Relaxed point defects in SrLiCdAsS (P-3m1)

Each is one defect in a periodic cell, named by the atoms that it adds and removes. Nearby atoms may have rearranged, and its site needn't be the most stable one. Unless it was free, the lattice is the bulk crystal's, which may come from another functional.

One S vacancy (As14Cd14Li14S13Sr14), relaxed in r2SCAN+rVV10:
69
Lattice="8.6866 7.5228 0 -6.5149 -18.807 0 -8.6866 -7.5228 -14.1539" pbc="T T T"
Li -10.845 -21.304 -13.367
Li -8.9 -17.673 -13.389
Li -6.512 -13.547 -13.389
Li -8.684 -10.047 -13.367
Li -4.343 -10.03 -13.36
Li -6.305 -6.394 -13.389
Li -2.187 -6.263 -13.367
S -8.717 -20.079 -12.549
S -10.888 -16.304 -12.549
S -8.687 -12.502 -12.549
S -4.332 -12.51 -12.549
S -6.496 -8.8 -12.549
S -4.312 -5.032 -12.549
Sr -8.706 -15.032 -10.869
Sr -4.322 -15.035 -10.869
Sr -0.002 -0.024 -10.869
Sr -10.869 -18.804 -10.825
Sr -6.507 -11.276 -10.825
Sr -4.34 -7.533 -10.825
Sr -2.172 -3.761 -10.844
As -10.864 -21.319 -8.965
As -8.681 -17.547 -8.987
As -6.512 -13.8 -8.987
As -2.165 -6.272 -8.965
As -0.001 -2.5 -8.965
As 2.163 1.256 -8.987
As -4.343 -10.03 -8.941
Cd -6.515 -16.299 -8.061
Cd -8.691 -20.053 -8.05
Cd -4.35 -12.546 -8.037
Cd -2.161 -8.779 -8.037
Cd -4.348 -5.023 -8.05
Cd 0.009 -5.015 -8.05
Cd 2.168 -1.244 -8.037
Cd -8.686 -17.549 -6.126
Cd -6.512 -13.794 -6.126
Cd -2.171 -13.793 -6.115
Cd -4.343 -10.03 -6.102
Cd -2.171 -6.268 -6.115
Cd -0.001 -2.507 -6.115
Cd 2.168 1.252 -6.126
As -8.686 -20.055 -5.205
As -6.515 -16.299 -5.205
As -4.342 -12.543 -5.195
As -2.168 -8.773 -5.195
As 0.005 -5.018 -5.205
As 2.167 -1.252 -5.195
As 4.338 2.505 -5.205
Sr -6.513 -18.792 -3.299
Sr -4.357 -15.052 -3.299
Sr -2.167 -11.282 -3.315
Sr 0.013 -7.532 -3.299
Sr -2.172 -3.761 -3.332
Sr 2.171 -3.767 -3.315
Sr 4.339 0.003 -3.315
S -2.165 -13.794 -1.624
S -0.003 -10.035 -1.603
S -2.173 -6.263 -1.624
S 2.17 -6.264 -1.603
S -0.005 -2.512 -1.624
S 4.343 -2.508 -1.625
S 2.177 1.253 -1.603
Li 0.014 -12.569 -0.814
Li -4.31 -12.528 -0.813
Li -2.197 -8.752 -0.813
Li -0.033 -5.012 -0.814
Li 2.163 -1.288 -0.813
Li 4.363 2.535 -0.814
Li 2.172 -8.777 -0.627
